Relaxed surfaces of Gd2IrO6 (P212121)

Miller indices refer to the conventional cell with roughly a = 5.3 Å, b = 9.1 Å, c = 10.0 Å. A slab's termination, or an adsorbate's site, needn't be the most stable one. Unless it was free, the lattice is the bulk crystal's, which may come from another functional.

A (120) slab with O2H added as an adsorbate (32 Gd, 1 H, 16 Ir and 98 O atoms, net moment 3.5 μB), relaxed in r2SCAN with the first 41 atoms held:
147
Lattice="9.9002 0 0 0 14.039 0 0 0 29.4558" pbc="T T F"
O 0.922 12.517 5.844
O 2.17 4.767 6.445
O 9.751 2.353 7.107
O 2.756 10.414 7.329
Ir 1.494 11.767 7.282
O 0.17 10.313 7.376
O 4.322 3.419 7.452
O 3.351 7.091 7.5
O 7.286 7.207 7.509
O 3.023 13.028 7.473
Ir 3.481 5.171 7.636
O 5.623 13.816 7.591
Gd 3.668 1.087 7.707
O 0.032 6.52 7.677
Gd 1.272 8.412 7.849
Gd 0.313 4.202 7.975
O 6.476 10.126 7.972
Gd 4.78 11.542 8.089
Gd 9.538 0.692 8.358
Gd 5.404 7.912 8.593
O 8.054 4.846 8.712
O 7.485 1.609 8.792
O 0.709 12.42 8.835
O 1.872 1.456 8.91
Gd 6.222 3.561 8.899
O 4.964 5.525 8.886
Ir 8.441 6.764 8.879
Gd 8.366 10.685 8.912
O 7.846 13.013 8.923
O 2.343 4.976 9.07
O 9.195 8.545 9.191
Ir 6.402 0.109 9.306
O 4.952 1.49 9.463
O 4.476 9.774 9.56
O 1.977 8.721 9.903
O 5.194 12.758 9.933
O 0.267 3.201 10.053
O 7.001 7.265 10.078
O 9.611 6.29 10.402
O 0.022 0.498 10.636
Ir 1.462 1.85 10.758
O 4.256 7.464 10.802
O 5.64 3.774 11.037
Gd 3.68 5.2 11.023
Ir 3.414 9.235 11.039
O 7.249 11.078 10.982
O 2.913 3.008 11.062
O 9.809 10.55 11.082
O 6.732 0.452 11.194
O 3.021 11.108 11.217
Gd 1.217 12.503 11.247
O 2.575 0.408 11.299
Gd 0.249 8.246 11.447
Gd 4.594 1.46 11.734
Gd 9.565 4.532 11.828
Gd 5.244 11.719 11.974
Gd 6.253 7.555 12.219
O 1.811 5.498 12.304
O 7.551 5.596 12.306
O 8.085 8.911 12.429
O 4.849 9.477 12.356
Ir 8.424 10.818 12.444
Gd 8.561 0.838 12.534
O 0.677 2.258 12.486
O 7.834 3.014 12.454
O 2.276 8.823 12.495
O 9.159 12.63 12.598
Ir 6.406 4.174 12.822
O 4.996 5.559 12.88
O 4.709 13.638 13.071
O 5.166 2.836 13.441
O 2.005 12.76 13.399
O 0.205 7.153 13.512
O 6.96 11.304 13.541
O 9.664 10.408 13.878
O 0.05 4.448 14.119
Ir 1.448 5.836 14.177
O 4.203 11.418 14.33
Gd 3.605 9.171 14.43
O 3.132 1.094 14.525
O 7.243 1.157 14.467
O 2.883 7.003 14.517
O 5.622 7.756 14.47
Ir 3.465 13.225 14.499
O 9.813 0.518 14.612
Gd 1.292 2.456 14.749
O 2.605 4.42 14.687
O 6.744 4.501 14.678
Gd 0.3 12.314 14.983
Gd 4.604 5.504 15.171
Gd 9.565 8.542 15.226
Gd 5.214 1.729 15.492
O 7.543 9.616 15.615
Gd 6.181 11.551 15.668
O 1.795 9.57 15.784
O 8.001 12.921 15.768
Ir 8.38 0.764 15.936
O 0.696 6.265 15.938
O 7.86 7.021 15.887
O 4.855 13.479 15.871
Gd 8.615 4.827 16.011
O 2.302 12.955 15.972
O 9.198 2.531 16.152
Ir 6.423 8.191 16.181
O 4.986 9.549 16.298
O 4.687 3.684 16.527
O 2.06 2.737 16.884
O 5.22 6.867 16.92
O 6.915 1.249 17.048
O 0.265 11.304 17.047
O 9.431 0.259 17.438
O 0.011 8.536 17.497
Ir 1.458 9.897 17.674
O 4.242 1.457 17.777
O 7.325 5.056 17.928
Ir 3.515 3.251 18.037
O 9.894 4.479 17.974
O 6.845 8.635 18.012
Gd 3.417 13.355 18.029
O 2.91 11.026 18.071
O 5.677 11.608 18.142
O 3.171 5.16 18.159
Gd 1.26 6.405 18.154
O 2.522 8.387 18.2
Gd 0.426 2.155 18.401
Gd 4.588 9.26 18.579
Gd 9.772 12.515 18.881
Gd 5.367 5.779 18.976
O 1.557 13.894 19
Gd 6.254 1.64 19.097
Gd 8.627 8.874 19.25
O 4.988 3.492 19.265
O 8.241 2.845 19.351
Ir 8.518 4.789 19.387
O 9.165 6.644 19.401
O 0.655 10.237 19.382
O 2.34 2.889 19.454
O 7.941 11.038 19.501
O 5.155 13.708 19.583
Ir 6.462 12.283 19.654
O 7.714 13.621 19.653
O 4.917 7.648 19.849
H 1.879 4.215 20.115
O 1.299 5.027 20.337
O 7.154 5.163 20.526
O 0.087 4.343 20.643
O 5.876 11.563 21.108

A (120) slab (32 Gd, 16 Ir and 96 O atoms, net moment 6 μB), relaxed in r2SCAN with the first 41 atoms held:
144
Lattice="9.9002 0 0 0 14.039 0 0 0 29.4558" pbc="T T F"
O 0.922 12.517 5.844
O 2.17 4.767 6.445
O 9.751 2.353 7.107
O 2.756 10.414 7.329
Ir 1.494 11.767 7.282
O 0.17 10.313 7.376
O 4.322 3.419 7.452
O 3.351 7.091 7.5
O 7.286 7.207 7.509
O 3.023 13.028 7.473
Ir 3.481 5.171 7.636
O 5.623 13.816 7.591
Gd 3.668 1.087 7.707
O 0.032 6.52 7.677
Gd 1.272 8.412 7.849
Gd 0.313 4.202 7.975
O 6.476 10.126 7.972
Gd 4.78 11.542 8.089
Gd 9.538 0.692 8.358
Gd 5.404 7.912 8.593
O 8.054 4.846 8.712
O 7.485 1.609 8.792
O 0.709 12.42 8.835
O 1.872 1.456 8.91
Gd 6.222 3.561 8.899
O 4.964 5.525 8.886
Ir 8.441 6.764 8.879
Gd 8.366 10.685 8.912
O 7.846 13.013 8.923
O 2.343 4.976 9.07
O 9.195 8.545 9.191
Ir 6.402 0.109 9.306
O 4.952 1.49 9.463
O 4.476 9.774 9.56
O 1.977 8.721 9.903
O 5.194 12.758 9.933
O 0.267 3.201 10.053
O 7.001 7.265 10.078
O 9.611 6.29 10.402
O 0.022 0.498 10.636
Ir 1.462 1.85 10.758
O 4.258 7.466 10.8
O 5.641 3.774 11.034
Gd 3.69 5.202 11.009
Ir 3.413 9.235 11.039
O 7.244 11.07 10.99
O 2.912 3.011 11.065
O 9.804 10.55 11.094
O 6.728 0.455 11.196
O 3.021 11.107 11.221
Gd 1.214 12.5 11.244
O 2.574 0.41 11.3
Gd 0.249 8.25 11.445
Gd 4.591 1.46 11.742
Gd 9.563 4.529 11.811
Gd 5.243 11.718 11.979
Gd 6.253 7.565 12.221
O 1.812 5.515 12.284
O 7.557 5.6 12.304
O 7.833 3.016 12.441
O 8.091 8.906 12.45
O 4.846 9.478 12.362
Gd 8.556 0.84 12.526
O 0.674 2.26 12.483
O 2.277 8.818 12.496
Ir 8.416 10.821 12.456
O 9.15 12.634 12.601
Ir 6.409 4.178 12.811
O 5.005 5.568 12.864
O 4.704 13.631 13.065
O 5.158 2.86 13.447
O 2.006 12.761 13.401
O 0.208 7.156 13.515
O 6.955 11.291 13.559
O 9.652 10.422 13.895
O 0.054 4.447 14.095
Ir 1.458 5.837 14.149
Gd 3.606 9.174 14.435
O 4.201 11.419 14.36
O 3.141 1.108 14.509
O 7.227 1.196 14.464
O 2.882 6.998 14.519
O 5.622 7.756 14.478
Ir 3.467 13.233 14.504
O 9.796 0.537 14.599
Gd 1.304 2.45 14.739
O 2.605 4.414 14.656
O 6.764 4.501 14.676
Gd 0.293 12.335 14.98
Gd 4.612 5.484 15.148
Gd 9.539 8.555 15.219
Gd 5.199 1.764 15.516
O 7.523 9.605 15.667
Gd 6.163 11.552 15.717
O 7.971 12.947 15.739
O 1.777 9.559 15.766
Ir 8.363 0.78 15.921
O 0.69 6.239 15.928
O 7.861 7.004 15.895
O 4.854 13.503 15.866
Gd 8.641 4.813 15.952
O 2.294 12.985 15.97
O 9.208 2.549 16.16
Ir 6.41 8.162 16.205
O 4.97 9.513 16.329
O 4.661 3.723 16.557
O 2.052 2.747 16.883
O 5.218 6.807 16.906
O 0.248 11.299 17.027
O 6.926 1.292 17.058
O 9.425 0.241 17.4
O 0.001 8.525 17.496
Ir 1.451 9.907 17.654
O 4.246 1.468 17.771
O 7.297 5.049 17.891
O 2.896 11.043 18.036
Gd 3.412 13.371 18.049
Ir 3.492 3.25 18.081
O 0.015 4.488 18.078
Gd 1.272 6.454 18.062
O 6.817 8.552 18.056
O 5.653 11.638 18.12
O 3.105 5.168 18.248
O 2.535 8.407 18.17
Gd 0.455 2.101 18.369
Gd 4.586 9.323 18.61
Gd 9.728 12.513 18.87
Gd 5.263 5.812 18.986
O 1.524 13.932 18.99
Gd 6.221 1.598 19.112
O 4.984 3.494 19.282
Ir 8.431 4.841 19.325
Gd 8.618 8.925 19.251
O 0.672 10.238 19.37
O 2.337 2.809 19.452
O 8.301 2.921 19.462
O 9.269 6.597 19.505
O 7.969 11.025 19.464
O 7.705 13.632 19.635
O 5.117 13.738 19.587
Ir 6.439 12.282 19.675
O 4.791 7.657 19.854
O 7.12 5.243 20.517
O 5.862 11.507 21.099
